Relaxed structures from a DFT study of the bcc Mo(110) / 3.6 Si atoms per nm² / bcc Mo(110) junction

They can include metastable forms and reference structures, such as a clean host or a free molecule. Learned potentials proposed many of the starting structures, and made any amorphous part.

The stack (78 Mo and 2 Si atoms), relaxed in r2SCAN under constraints:
80
Lattice="7.7178 0 0 2.5726 7.2764 0 0 0 34" pbc="T T F"
Mo 3.859 0 6.5
Mo 1.286 0.91 6.5
Mo 6.431 1.819 6.5
Mo 3.859 2.729 6.5
Mo 1.286 3.638 6.5
Mo 6.431 4.548 6.5
Mo 3.859 5.457 6.5
Mo 9.004 6.367 6.5
Mo 0 0 8.728
Mo 5.145 0.91 8.728
Mo 2.573 1.819 8.728
Mo 7.718 2.729 8.728
Mo 5.145 3.638 8.728
Mo 2.573 4.548 8.728
Mo 7.718 5.457 8.728
Mo 5.145 6.367 8.728
Mo 3.859 5.457 10.944
Mo 1.285 0.911 10.953
Mo 6.43 1.818 10.975
Mo 3.86 2.725 10.957
Mo 9.003 3.638 10.959
Mo 6.432 4.546 10.953
Mo 9.001 6.368 10.958
Mo 6.428 7.274 10.955
Mo 5.147 0.913 13.176
Mo 2.574 1.815 13.175
Mo 7.717 2.728 13.17
Mo 5.126 3.659 13.205
Mo 2.564 4.54 13.167
Mo 7.714 5.46 13.175
Mo 5.154 6.375 13.185
Mo 2.587 7.253 13.202
Mo 1.258 0.936 15.414
Mo 6.427 1.814 15.384
Mo 3.859 2.714 15.385
Mo 1.316 3.657 15.378
Mo 6.446 4.513 15.414
Si 3.847 5.45 15.39
Mo 8.99 6.372 15.383
Mo 6.407 7.26 15.383
Mo 5.164 0.92 17.589
Mo 2.582 1.809 17.589
Si 7.724 2.731 17.582
Mo 5.126 3.668 17.558
Mo 2.537 4.523 17.595
Mo 7.713 5.467 17.587
Mo 5.145 6.366 17.588
Mo 2.596 7.245 17.559
Mo 1.267 0.928 19.77
Mo 6.417 1.806 19.787
Mo 3.857 2.72 19.797
Mo 1.29 3.641 19.805
Mo 6.445 4.522 19.768
Mo 3.854 5.452 19.802
Mo 8.997 6.365 19.797
Mo 6.424 7.268 19.796
Mo 5.143 0.907 22.016
Mo 2.57 1.812 22.014
Mo 7.712 2.723 22.027
Mo 5.14 3.634 22.019
Mo 2.568 4.543 22.013
Mo 7.712 5.455 22.014
Mo 5.142 6.362 21.996
Mo 10.286 7.269 22.019
Mo 1.281 0.904 24.243
Mo 6.426 1.814 24.243
Mo 3.853 2.723 24.243
Mo 8.999 3.633 24.243
Mo 6.426 4.542 24.243
Mo 3.853 5.452 24.243
Mo 8.999 6.362 24.243
Mo 6.426 7.271 24.243
Mo 5.14 0.904 26.471
Mo 2.567 1.814 26.471
Mo 7.712 2.723 26.471
Mo 5.14 3.633 26.471
Mo 2.567 4.542 26.471
Mo 7.712 5.452 26.471
Mo 5.14 6.362 26.471
Mo 10.285 7.271 26.471

The stack (78 Mo and 2 Si atoms), relaxed in r2SCAN under constraints:
80
Lattice="7.7178 0 0 2.5726 7.2764 0 0 0 34" pbc="T T F"
Mo 3.859 0 6.5
Mo 1.286 0.91 6.5
Mo 6.431 1.819 6.5
Mo 3.859 2.729 6.5
Mo 1.286 3.638 6.5
Mo 6.431 4.548 6.5
Mo 3.859 5.457 6.5
Mo 9.004 6.367 6.5
Mo 0 0 8.728
Mo 5.145 0.91 8.728
Mo 2.573 1.819 8.728
Mo 7.718 2.729 8.728
Mo 5.145 3.638 8.728
Mo 2.573 4.548 8.728
Mo 7.718 5.457 8.728
Mo 5.145 6.367 8.728
Mo 1.285 0.907 10.947
Mo 9.005 6.369 10.947
Mo 3.859 0 10.981
Mo 6.433 1.817 10.959
Mo 3.86 2.727 10.952
Mo 1.286 3.638 10.958
Mo 6.431 4.55 10.952
Mo 3.858 5.46 10.959
Mo 0 0 13.201
Mo 5.146 0.908 13.172
Mo 2.561 1.836 13.203
Mo 7.712 2.722 13.166
Mo 5.145 3.638 13.168
Mo 2.578 4.554 13.166
Mo 7.73 5.44 13.203
Mo 5.145 6.369 13.172
Mo 3.859 0 15.386
Mo 1.288 0.901 15.386
Mo 6.441 1.86 15.413
Mo 3.865 2.71 15.373
Si 1.287 3.638 15.391
Mo 6.426 4.567 15.373
Mo 3.85 5.417 15.413
Mo 9.003 6.376 15.386
Mo 0 0 17.589
Mo 5.147 0.901 17.59
Mo 2.582 1.86 17.563
Mo 7.724 2.71 17.603
Si 5.145 3.638 17.585
Mo 2.567 4.567 17.603
Mo 7.709 5.417 17.563
Mo 5.144 6.376 17.59
Mo 3.859 0 19.775
Mo 1.287 0.908 19.803
Mo 6.42 1.836 19.772
Mo 3.853 2.722 19.809
Mo 1.287 3.638 19.807
Mo 6.437 4.554 19.809
Mo 3.871 5.44 19.772
Mo 9.004 6.369 19.803
Mo 0 0 21.994
Mo 5.144 0.908 22.028
Mo 2.574 1.817 22.017
Mo 7.719 2.727 22.023
Mo 5.146 3.638 22.017
Mo 2.572 4.55 22.023
Mo 7.717 5.46 22.017
Mo 5.147 6.369 22.028
Mo 3.859 0 24.247
Mo 1.287 0.91 24.247
Mo 6.432 1.819 24.247
Mo 3.859 2.729 24.247
Mo 1.287 3.639 24.247
Mo 6.432 4.548 24.247
Mo 3.859 5.458 24.247
Mo 9.004 6.367 24.247
Mo 0 0 26.475
Mo 5.146 0.91 26.475
Mo 2.573 1.819 26.475
Mo 7.718 2.729 26.475
Mo 5.146 3.639 26.475
Mo 2.573 4.548 26.475
Mo 7.718 5.458 26.475
Mo 5.146 6.367 26.475

The stack (78 Mo and 2 Si atoms), relaxed in r2SCAN under constraints:
80
Lattice="7.7178 0 0 2.5726 7.2764 0 0 0 34" pbc="T T F"
Mo 3.859 0 6.5
Mo 1.286 0.91 6.5
Mo 6.431 1.819 6.5
Mo 3.859 2.729 6.5
Mo 1.286 3.638 6.5
Mo 6.431 4.548 6.5
Mo 3.859 5.457 6.5
Mo 9.004 6.367 6.5
Mo 0 0 8.728
Mo 5.145 0.91 8.728
Mo 2.573 1.819 8.728
Mo 7.718 2.729 8.728
Mo 5.145 3.638 8.728
Mo 2.573 4.548 8.728
Mo 7.718 5.457 8.728
Mo 5.145 6.367 8.728
Mo 3.857 0 10.951
Mo 1.289 0.908 10.956
Mo 6.431 1.819 10.963
Mo 3.859 2.729 10.963
Mo 9.002 3.639 10.956
Mo 6.433 4.548 10.951
Mo 3.859 5.459 10.958
Mo 9.005 6.365 10.958
Mo 5.151 0.907 13.182
Mo 2.574 1.821 13.179
Mo 7.717 2.727 13.179
Mo 5.14 3.641 13.182
Mo 2.568 4.55 13.184
Mo 7.714 5.465 13.198
Mo 5.149 6.359 13.198
Mo 2.577 7.275 13.184
Mo 3.835 0.024 15.416
Mo 1.277 0.923 15.417
Mo 6.422 1.819 15.393
Mo 3.869 2.729 15.393
Mo 1.296 3.625 15.417
Mo 6.455 4.524 15.416
Mo 3.854 5.462 15.395
Mo 9.009 6.362 15.395
Mo 0.021 0.008 17.599
Mo 5.185 0.912 17.596
Si 2.653 1.796 17.597
Si 7.638 2.752 17.598
Mo 5.106 3.636 17.596
Mo 2.552 4.54 17.598
Mo 7.697 5.462 17.597
Mo 5.167 6.362 17.597
Mo 3.836 0.022 19.784
Mo 1.277 0.921 19.782
Mo 6.423 1.822 19.806
Mo 3.868 2.726 19.806
Mo 1.296 3.627 19.782
Mo 6.454 4.526 19.784
Mo 3.854 5.462 19.806
Mo 9.009 6.362 19.806
Mo 5.148 0.907 22.018
Mo 2.573 1.821 22.025
Mo 7.718 2.727 22.025
Mo 5.142 3.642 22.019
Mo 2.571 4.55 22.018
Mo 7.714 5.465 22.005
Mo 5.149 6.36 22.005
Mo 2.575 7.274 22.018
Mo 3.859 0 24.243
Mo 1.287 0.91 24.243
Mo 6.432 1.819 24.243
Mo 3.859 2.729 24.243
Mo 1.287 3.639 24.243
Mo 6.432 4.548 24.243
Mo 3.859 5.458 24.243
Mo 9.004 6.367 24.243
Mo 0 0 26.471
Mo 5.145 0.91 26.471
Mo 2.573 1.819 26.471
Mo 7.718 2.729 26.471
Mo 5.145 3.639 26.471
Mo 2.573 4.548 26.471
Mo 7.718 5.458 26.471
Mo 5.145 6.367 26.471

One of the parted halves (46 Mo and 2 Si atoms), relaxed in r2SCAN with the first 16 atoms held:
48
Lattice="7.7178 0 0 2.5726 7.2764 0 0 0 34" pbc="T T F"
Mo 3.859 0 6.5
Mo 1.286 0.91 6.5
Mo 6.431 1.819 6.5
Mo 3.859 2.729 6.5
Mo 1.286 3.638 6.5
Mo 6.431 4.548 6.5
Mo 3.859 5.457 6.5
Mo 9.004 6.367 6.5
Mo 0 0 8.728
Mo 5.145 0.91 8.728
Mo 2.573 1.819 8.728
Mo 7.718 2.729 8.728
Mo 5.145 3.638 8.728
Mo 2.573 4.548 8.728
Mo 7.718 5.457 8.728
Mo 5.145 6.367 8.728
Mo 3.861 5.459 10.945
Mo 1.286 0.912 10.951
Mo 6.431 1.819 10.973
Mo 3.858 2.727 10.957
Mo 1.286 3.638 10.957
Mo 6.433 4.547 10.952
Mo 9.004 6.367 10.959
Mo 6.427 7.274 10.953
Mo 5.148 0.913 13.171
Mo 2.575 1.813 13.175
Mo 7.717 2.728 13.16
Mo 5.127 3.652 13.196
Mo 2.569 4.544 13.176
Mo 7.712 5.462 13.175
Mo 5.151 6.372 13.181
Mo 2.58 7.257 13.197
Mo 1.256 0.936 15.415
Mo 6.409 1.805 15.379
Mo 3.853 2.711 15.417
Mo 1.303 3.653 15.386
Mo 6.444 4.51 15.413
Si 3.832 5.441 15.392
Mo 8.984 6.367 15.415
Mo 6.425 7.275 15.416
Mo 5.115 3.683 17.443
Mo 2.605 7.233 17.444
Mo 2.55 1.78 17.52
Mo 2.471 4.477 17.522
Mo 7.668 5.448 17.52
Mo 5.165 6.384 17.481
Mo 5.195 0.942 17.566
Si 7.695 2.712 17.562

One of the parted halves (32 Mo atoms), relaxed in r2SCAN with the first 16 atoms held:
32
Lattice="7.7178 0 0 2.5726 7.2764 0 0 0 34" pbc="T T F"
Mo 1.281 0.904 24.243
Mo 6.426 1.814 24.243
Mo 3.853 2.723 24.243
Mo 8.999 3.633 24.243
Mo 6.426 4.542 24.243
Mo 3.853 5.452 24.243
Mo 8.999 6.362 24.243
Mo 6.426 7.271 24.243
Mo 5.14 0.904 26.471
Mo 2.567 1.814 26.471
Mo 7.712 2.723 26.471
Mo 5.14 3.633 26.471
Mo 2.567 4.542 26.471
Mo 7.712 5.452 26.471
Mo 5.14 6.362 26.471
Mo 10.285 7.271 26.471
Mo 1.28 0.904 19.88
Mo 6.426 1.814 19.88
Mo 3.852 2.723 19.88
Mo 8.999 3.633 19.88
Mo 6.425 4.543 19.88
Mo 3.854 5.452 19.88
Mo 8.998 6.361 19.879
Mo 6.426 7.272 19.88
Mo 5.14 0.905 22.011
Mo 2.566 1.814 22.011
Mo 7.713 2.724 22.011
Mo 5.139 3.633 22.011
Mo 2.567 4.543 22.011
Mo 7.712 5.452 22.011
Mo 5.14 6.362 22.011
Mo 10.284 7.271 22.011

One of the parted halves (31 Mo and 1 Si atoms), relaxed in r2SCAN with the first 16 atoms held:
32
Lattice="7.7178 0 0 2.5726 7.2764 0 0 0 34" pbc="T T F"
Mo 3.859 0 6.5
Mo 1.286 0.91 6.5
Mo 6.431 1.819 6.5
Mo 3.859 2.729 6.5
Mo 1.286 3.638 6.5
Mo 6.431 4.548 6.5
Mo 3.859 5.457 6.5
Mo 9.004 6.367 6.5
Mo 0 0 8.728
Mo 5.145 0.91 8.728
Mo 2.573 1.819 8.728
Mo 7.718 2.729 8.728
Mo 5.145 3.638 8.728
Mo 2.573 4.548 8.728
Mo 7.718 5.457 8.728
Mo 5.145 6.367 8.728
Mo 6.446 1.83 10.934
Mo 6.418 7.264 10.933
Mo 1.287 0.909 10.974
Mo 3.878 2.701 10.975
Mo 8.999 3.634 10.971
Mo 6.432 4.547 10.974
Mo 3.864 5.46 10.97
Mo 8.984 6.395 10.977
Si 5.147 0.907 13.116
Mo 2.591 1.84 13.076
Mo 7.685 2.705 13.101
Mo 5.126 3.631 13.078
Mo 2.574 4.546 13.068
Mo 7.738 5.461 13.078
Mo 5.18 6.387 13.101
Mo 10.276 7.254 13.077

One of the parted halves (47 Mo and 1 Si atoms), relaxed in r2SCAN with the first 16 atoms held:
48
Lattice="7.7178 0 0 2.5726 7.2764 0 0 0 34" pbc="T T F"
Mo 1.281 0.904 24.243
Mo 6.426 1.814 24.243
Mo 3.853 2.723 24.243
Mo 8.999 3.633 24.243
Mo 6.426 4.542 24.243
Mo 3.853 5.452 24.243
Mo 8.999 6.362 24.243
Mo 6.426 7.271 24.243
Mo 5.14 0.904 26.471
Mo 2.567 1.814 26.471
Mo 7.712 2.723 26.471
Mo 5.14 3.633 26.471
Mo 2.567 4.542 26.471
Mo 7.712 5.452 26.471
Mo 5.14 6.362 26.471
Mo 10.285 7.271 26.471
Mo 1.262 0.897 15.439
Mo 6.426 1.815 15.446
Mo 3.872 2.732 15.439
Mo 1.315 3.655 15.414
Mo 6.41 4.527 15.438
Si 3.853 5.453 15.405
Mo 9.014 6.378 15.438
Mo 6.391 7.251 15.414
Mo 5.137 0.903 17.535
Mo 2.567 1.814 17.535
Mo 7.714 2.725 17.535
Mo 5.12 3.662 17.529
Mo 7.712 5.453 17.532
Mo 2.587 7.243 17.528
Mo 2.553 4.531 17.579
Mo 5.154 6.374 17.58
Mo 1.28 0.912 19.79
Mo 6.425 1.814 19.763
Mo 3.855 2.717 19.79
Mo 8.998 3.634 19.781
Mo 6.433 4.541 19.789
Mo 3.852 5.452 19.798
Mo 8.993 6.365 19.789
Mo 6.425 7.269 19.781
Mo 5.141 0.905 22.026
Mo 2.568 1.815 22.006
Mo 7.709 2.721 22.026
Mo 5.142 3.633 22.014
Mo 2.566 4.542 22.015
Mo 7.713 5.453 22.007
Mo 5.139 6.361 22.016
Mo 10.285 7.272 22.014

One of the parted halves (39 Mo and 1 Si atoms), relaxed in r2SCAN with the first 16 atoms held:
40
Lattice="7.7178 0 0 2.5726 7.2764 0 0 0 34" pbc="T T F"
Mo 3.859 0 6.5
Mo 1.286 0.91 6.5
Mo 6.431 1.819 6.5
Mo 3.859 2.729 6.5
Mo 1.286 3.638 6.5
Mo 6.431 4.548 6.5
Mo 3.859 5.457 6.5
Mo 9.004 6.367 6.5
Mo 0 0 8.728
Mo 5.145 0.91 8.728
Mo 2.573 1.819 8.728
Mo 7.718 2.729 8.728
Mo 5.145 3.638 8.728
Mo 2.573 4.548 8.728
Mo 7.718 5.457 8.728
Mo 5.145 6.367 8.728
Mo 3.859 5.458 10.939
Mo 3.86 0 10.959
Mo 1.284 0.916 10.95
Mo 6.432 1.82 10.977
Mo 3.86 2.722 10.95
Mo 1.287 3.639 10.959
Mo 6.436 4.544 10.95
Mo 8.998 6.369 10.95
Mo 5.14 0.907 13.205
Mo 2.573 1.82 13.205
Mo 7.723 2.732 13.205
Mo 5.126 3.667 13.211
Mo 2.559 4.536 13.159
Mo 7.718 5.458 13.208
Mo 5.16 6.38 13.159
Mo 2.593 7.248 13.211
Mo 1.265 0.911 15.301
Mo 6.432 1.821 15.293
Mo 3.881 2.729 15.301
Mo 1.323 3.661 15.329
Mo 6.416 4.526 15.3
Si 3.86 5.459 15.332
Mo 9.019 6.389 15.3
Mo 6.396 7.256 15.329

One of the parted halves (39 Mo and 1 Si atoms), relaxed in r2SCAN with the first 16 atoms held:
40
Lattice="7.7178 0 0 2.5726 7.2764 0 0 0 34" pbc="T T F"
Mo 1.281 0.904 24.243
Mo 6.426 1.814 24.243
Mo 3.853 2.723 24.243
Mo 8.999 3.633 24.243
Mo 6.426 4.542 24.243
Mo 3.853 5.452 24.243
Mo 8.999 6.362 24.243
Mo 6.426 7.271 24.243
Mo 5.14 0.904 26.471
Mo 2.567 1.814 26.471
Mo 7.712 2.723 26.471
Mo 5.14 3.633 26.471
Mo 2.567 4.542 26.471
Mo 7.712 5.452 26.471
Mo 5.14 6.362 26.471
Mo 10.285 7.271 26.471
Mo 5.175 0.927 17.642
Si 7.711 2.722 17.639
Mo 2.531 4.522 17.642
Mo 2.552 1.792 17.672
Mo 5.153 3.655 17.67
Mo 7.69 5.452 17.67
Mo 5.14 6.361 17.678
Mo 2.588 7.269 17.67
Mo 1.26 0.933 19.76
Mo 6.411 1.802 19.812
Mo 3.853 2.723 19.763
Mo 1.294 3.645 19.812
Mo 6.445 4.514 19.76
Mo 3.849 5.449 19.767
Mo 8.998 6.361 19.767
Mo 6.431 7.274 19.767
Mo 5.139 0.905 22.013
Mo 2.573 1.811 22.021
Mo 7.712 2.723 22.033
Mo 5.135 3.636 22.021
Mo 2.567 4.541 22.013
Mo 7.711 5.459 22.021
Mo 5.139 6.361 21.994
Mo 2.569 7.265 22.021

One of the parted halves (46 Mo and 2 Si atoms), relaxed in r2SCAN with the first 16 atoms held:
48
Lattice="7.7178 0 0 2.5726 7.2764 0 0 0 34" pbc="T T F"
Mo 1.281 0.904 24.243
Mo 6.426 1.814 24.243
Mo 3.853 2.723 24.243
Mo 8.999 3.633 24.243
Mo 6.426 4.542 24.243
Mo 3.853 5.452 24.243
Mo 8.999 6.362 24.243
Mo 6.426 7.271 24.243
Mo 5.14 0.904 26.471
Mo 2.567 1.814 26.471
Mo 7.712 2.723 26.471
Mo 5.14 3.633 26.471
Mo 2.567 4.542 26.471
Mo 7.712 5.452 26.471
Mo 5.14 6.362 26.471
Mo 10.285 7.271 26.471
Mo 1.282 0.907 15.434
Mo 3.784 2.824 15.445
Si 8.865 3.543 15.443
Mo 6.424 4.542 15.438
Si 3.985 5.548 15.442
Mo 9.065 6.266 15.445
Mo 6.439 1.819 15.456
Mo 6.412 7.267 15.455
Mo 5.139 0.905 17.5
Mo 2.54 1.857 17.52
Mo 5.108 3.672 17.517
Mo 7.744 5.413 17.516
Mo 2.594 7.228 17.519
Mo 7.677 2.695 17.599
Mo 2.567 4.543 17.607
Mo 5.175 6.39 17.599
Mo 3.862 -0.001 19.768
Mo 1.28 0.904 19.798
Mo 6.418 1.809 19.768
Mo 3.862 2.71 19.788
Mo 9.002 3.637 19.797
Mo 6.426 4.542 19.796
Mo 3.85 5.449 19.797
Mo 8.989 6.375 19.787
Mo 5.14 0.904 22.035
Mo 2.568 1.812 22.007
Mo 7.709 2.722 22.025
Mo 5.14 3.632 22.008
Mo 2.567 4.543 22.012
Mo 7.712 5.453 22.008
Mo 5.143 6.363 22.025
Mo 10.284 7.272 22.007
